Relaxed structures: Fm-3m RbBr(100) on Fm-3m CaO(100)

5 cells of RbBr(100) on 10 of CaO(100), with [031] along [01-2]; the film is strained by −1.1% and −1.1% in the plane and +0.4% along its normal. The learned potential PET-MAD placed the film on the substrate, for up to three pairs of terminations. DFT then relaxed up to 6 Å on each side of the interface, with the rest of the substrate held and the rest of the film rigid, and the same atoms of each slab alone.

The interface (30 Br, 80 Ca, 80 O and 30 Rb atoms), relaxed in r2SCAN+rVV10:
220
Lattice="3.3892 10.1675 0 -10.1675 3.3892 0 0 0 50.4" pbc="T T F"
Ca -1.694 1.692 6.632
Ca -8.472 5.081 6.632
Ca -5.083 5.081 6.632
Ca -1.694 5.081 6.632
Ca -8.472 8.47 6.632
Ca -5.083 8.47 6.632
Ca -1.694 8.47 6.632
Ca 1.696 8.47 6.632
Ca -5.083 11.859 6.632
Ca -1.694 11.859 6.632
O -6.779 3.386 6.663
O -3.39 3.386 6.663
O -0.001 3.386 6.663
O -6.779 6.775 6.663
O -3.39 6.775 6.663
O -0.001 6.775 6.663
O -6.779 10.165 6.663
O -3.39 10.165 6.663
O -0.001 10.165 6.663
O 3.389 10.165 6.663
Ca 0.001 -0.001 8.998
O -5.085 1.694 9.008
O -1.695 1.694 9.008
Ca -6.778 3.388 8.998
Ca -3.389 3.388 8.998
Ca 0.001 3.388 8.998
O -8.474 5.084 9.008
O -5.085 5.084 9.008
O -1.695 5.084 9.008
O 1.694 5.084 9.008
Ca -6.778 6.777 8.998
Ca -3.389 6.777 8.998
Ca 0.001 6.777 8.998
O -5.085 8.473 9.008
O -1.695 8.473 9.008
O 1.694 8.473 9.008
Ca -6.778 10.166 8.998
Ca -3.389 10.166 8.998
Ca 0.001 10.166 8.998
O -5.085 11.862 9.008
O 0 0 11.39
Ca -5.084 1.695 11.39
Ca -1.695 1.695 11.39
O -6.778 3.389 11.39
O -3.389 3.389 11.39
O 0 3.389 11.39
Ca -8.473 5.084 11.39
Ca -5.084 5.084 11.39
Ca -1.695 5.084 11.39
Ca 1.695 5.084 11.39
O -6.778 6.778 11.39
O -3.389 6.778 11.39
O 0 6.778 11.39
Ca -5.084 8.473 11.39
Ca -1.695 8.473 11.39
Ca 1.695 8.473 11.39
O -6.778 10.168 11.39
O -3.389 10.168 11.39
O 0 10.167 11.39
Ca -5.084 11.862 11.39
Ca 0 0 13.787
O -5.084 1.695 13.787
O -1.695 1.695 13.787
Ca -6.778 3.389 13.787
Ca -3.389 3.389 13.787
Ca 0 3.389 13.787
O -8.473 5.084 13.787
O -5.084 5.084 13.787
O -1.695 5.084 13.787
O 1.695 5.084 13.787
Ca -6.778 6.778 13.787
Ca -3.389 6.778 13.787
Ca 0 6.778 13.787
O -5.084 8.473 13.787
O -1.695 8.473 13.787
O 1.695 8.473 13.787
Ca -6.778 10.168 13.787
Ca -3.389 10.168 13.787
Ca 0 10.167 13.787
O -5.084 11.862 13.787
O 0 0 16.183
Ca -5.084 1.695 16.183
Ca -1.695 1.695 16.183
O -6.778 3.389 16.183
O -3.389 3.389 16.183
O 0 3.389 16.183
Ca -8.473 5.084 16.183
Ca -5.084 5.084 16.183
Ca -1.695 5.084 16.183
Ca 1.695 5.084 16.183
O -6.778 6.778 16.183
O -3.389 6.778 16.183
O 0 6.778 16.183
Ca -5.084 8.473 16.183
Ca -1.695 8.473 16.183
Ca 1.695 8.473 16.183
O -6.778 10.168 16.183
O -3.389 10.168 16.183
O 0 10.167 16.183
Ca -5.084 11.862 16.183
Ca 0 0 18.58
O -5.084 1.695 18.58
O -1.695 1.695 18.58
Ca -6.778 3.389 18.58
Ca -3.389 3.389 18.58
Ca 0 3.389 18.58
O -8.473 5.084 18.58
O -5.084 5.084 18.58
O -1.695 5.084 18.58
O 1.695 5.084 18.58
Ca -6.778 6.778 18.58
Ca -3.389 6.778 18.58
Ca 0 6.778 18.58
O -5.084 8.473 18.58
O -1.695 8.473 18.58
O 1.695 8.473 18.58
Ca -6.778 10.168 18.58
Ca -3.389 10.168 18.58
Ca 0 10.167 18.58
O -5.084 11.862 18.58
O 0 0.001 20.907
Ca -1.696 1.713 20.934
Ca -8.455 5.087 20.934
Ca 1.677 8.471 20.932
Ca -5.081 11.845 20.931
Ca -5.083 1.695 20.972
O -6.768 3.385 20.963
O -3.383 3.401 21
O 0.005 3.4 20.965
Ca -5.069 5.084 21.016
Ca -1.695 5.098 21.017
Ca 1.694 5.084 20.972
O -6.766 6.773 20.998
O -3.389 6.778 21.042
O -0.012 6.784 20.998
Ca -5.083 8.458 21.013
Ca -1.709 8.472 21.014
O -6.783 10.158 20.961
O -3.394 10.155 20.997
O -0.01 10.172 20.963
O -1.647 1.685 23.23
Ca -10.166 3.388 23.175
O -8.48 5.037 23.227
O 1.704 8.52 23.223
O -5.13 11.869 23.221
Ca -6.815 3.353 23.296
Ca 0.037 3.353 23.3
O 1.695 5.086 23.298
Ca -6.813 10.206 23.29
Ca 0.038 10.202 23.294
O -1.695 11.86 23.298
Ca -3.359 3.346 23.39
O -5.1 5.042 23.417
O -1.652 5.07 23.419
Ca -6.821 6.75 23.385
Ca 0.043 6.812 23.386
O -5.127 8.49 23.411
O -1.68 8.517 23.414
Ca -3.421 10.21 23.38
Ca -3.39 6.78 23.489
Br -2.808 2.072 26.535
Rb -5.439 4.172 26.543
Rb -0.774 4.78 26.534
Br -8.154 6.204 26.534
Br 1.326 7.413 26.537
Rb -6.051 8.836 26.539
Rb -1.385 9.449 26.53
Br -4.018 11.553 26.536
Rb -0.027 0.036 26.625
Br -3.411 6.808 26.623
Br -0.018 0.03 29.967
Rb -2.753 2.064 29.977
Br -5.45 4.116 29.969
Br -0.713 4.764 29.966
Rb -8.152 6.154 29.977
Rb -3.405 6.809 30.024
Rb 1.338 7.462 29.976
Br -6.1 8.852 29.966
Br -1.362 9.503 29.963
Rb -4.061 11.554 29.977
Rb -0.015 0.027 33.408
Br -2.727 2.06 33.408
Rb -5.438 4.094 33.408
Rb -0.693 4.772 33.408
Br -8.149 6.127 33.408
Br -3.404 6.805 33.408
Br 1.341 7.483 33.408
Rb -6.116 8.839 33.408
Rb -1.371 9.516 33.408
Br -4.082 11.55 33.408
Br -0.015 0.027 36.851
Rb -2.727 2.06 36.851
Br -5.438 4.094 36.851
Br -0.693 4.772 36.851
Rb -8.149 6.127 36.851
Rb -3.404 6.805 36.851
Rb 1.341 7.483 36.851
Br -6.116 8.839 36.851
Br -1.371 9.516 36.851
Rb -4.082 11.55 36.851
Rb -0.004 0.035 40.3
Br -2.731 2.059 40.294
Rb -5.427 4.101 40.3
Rb -0.682 4.779 40.3
Br -8.154 6.126 40.294
Br -3.409 6.804 40.294
Br 1.336 7.482 40.294
Rb -6.105 8.846 40.3
Rb -1.36 9.524 40.3
Br -4.087 11.549 40.294
Br -0.017 0.024 43.727
Rb -2.727 2.059 43.727
Br -5.439 4.091 43.727
Br -0.694 4.769 43.727
Rb -8.149 6.126 43.727
Rb -3.404 6.804 43.727
Rb 1.341 7.482 43.727
Br -6.117 8.836 43.727
Br -1.372 9.514 43.727
Rb -4.082 11.549 43.727

The strained slab of Fm-3m RbBr(100) alone (30 Br and 30 Rb atoms), relaxed in r2SCAN+rVV10:
60
Lattice="3.3892 10.1675 0 -10.1675 3.3892 0 0 0 30.24" pbc="T T F"
Rb -0.004 0.007 6.528
Br -2.721 2.042 6.522
Rb -5.425 4.078 6.537
Rb -0.688 4.753 6.532
Br -8.143 6.114 6.521
Br -3.399 6.793 6.538
Br 1.346 7.465 6.534
Rb -6.11 8.827 6.531
Rb -1.36 9.497 6.522
Br -4.073 11.535 6.522
Rb -2.714 2.034 9.949
Rb -8.135 6.107 9.943
Br -1.363 9.502 9.946
Rb -4.069 11.53 9.949
Br -0.003 0.007 9.955
Br -5.425 4.071 9.957
Br -0.681 4.751 9.958
Rb -3.39 6.785 9.959
Rb 1.35 7.465 9.96
Br -6.109 8.817 9.957
Rb -0.007 0.016 13.401
Br -2.718 2.049 13.401
Rb -5.43 4.083 13.401
Rb -0.685 4.761 13.401
Br -8.141 6.116 13.401
Br -3.396 6.794 13.401
Br 1.349 7.472 13.401
Rb -6.107 8.828 13.401
Rb -1.363 9.505 13.401
Br -4.074 11.539 13.401
Br -0.007 0.016 16.843
Rb -2.718 2.049 16.843
Br -5.43 4.083 16.843
Br -0.685 4.761 16.843
Rb -8.141 6.116 16.843
Rb -3.396 6.794 16.843
Rb 1.349 7.472 16.843
Br -6.107 8.828 16.843
Br -1.363 9.505 16.843
Rb -4.074 11.539 16.843
Rb 0.004 0.024 20.293
Br -2.723 2.048 20.286
Rb -5.418 4.091 20.293
Rb -0.673 4.768 20.293
Br -8.145 6.115 20.286
Br -3.4 6.793 20.286
Br 1.344 7.471 20.286
Rb -6.096 8.835 20.293
Rb -1.351 9.513 20.293
Br -4.078 11.538 20.286
Br -0.008 0.013 23.72
Rb -2.718 2.048 23.72
Br -5.431 4.08 23.72
Br -0.686 4.758 23.72
Rb -8.141 6.115 23.72
Rb -3.396 6.793 23.72
Rb 1.349 7.471 23.72
Br -6.109 8.825 23.72
Br -1.364 9.503 23.72
Rb -4.074 11.538 23.72
